Relaxed structures from a DFT study of gaseous HfCl2(OMe)2; name: dichlorodimethoxohafnium

They can include metastable forms and fragments. An ion may have rearranged or come apart. Learned potentials proposed many of the starting structures.

The neutral form of HfCl2(OMe)2 (2 C, 2 Cl, 6 H, 1 Hf and 2 O atoms, singlet), relaxed in ωB97X-D3(BJ):
13
pbc="F F F"
Hf 0.886 0.923 0.148
Cl 3.217 0.558 0.021
Cl 0.411 3.199 0.565
C -0.424 -0.953 2.516
O 0.177 -0.127 1.557
H 0.344 -1.541 3.045
H -0.971 -0.342 3.253
H -1.134 -1.648 2.036
C -0.525 -0.031 -2.671
O 0.096 0.422 -1.499
H 0.233 -0.401 -3.382
H -1.084 0.791 -3.146
H -1.226 -0.851 -2.443

The cation of HfCl2(OMe)2 (2 C, 2 Cl, 6 H, 1 Hf and 2 O atoms, charge +1, doublet), relaxed in ωB97X-D3(BJ):
13
pbc="F F F"
Hf 0.899 0.858 -0.045
Cl 3.2 0.963 -0.024
Cl -0.181 2.84 0.432
C -0.597 -0.376 2.64
O 0.286 -0.4 1.608
H -1.124 -1.363 2.663
H 0.009 -0.474 3.581
H -1.269 0.494 2.658
C -0.266 -0.533 -2.766
O 0.179 -0.009 -1.516
H 0.594 -0.627 -3.444
H -1.015 0.148 -3.194
H -0.714 -1.521 -2.593

The anion of HfCl2(OMe)2 (2 C, 2 Cl, 6 H, 1 Hf and 2 O atoms, charge -1, doublet), relaxed in ωB97X-D3(BJ):
13
pbc="F F F"
Hf 0.158 0.17 0.911
Cl 0.443 -1.962 -0.344
Cl 0.152 1.763 2.78
C 2.726 0.731 -0.979
O 1.832 0.806 0.074
H 2.714 -0.273 -1.448
H 2.49 1.474 -1.769
H 3.761 0.934 -0.636
C -2.882 -0.744 0.265
O -1.792 -0.156 0.883
H -2.587 -1.661 -0.284
H -3.655 -1.027 1.009
H -3.36 -0.056 -0.461
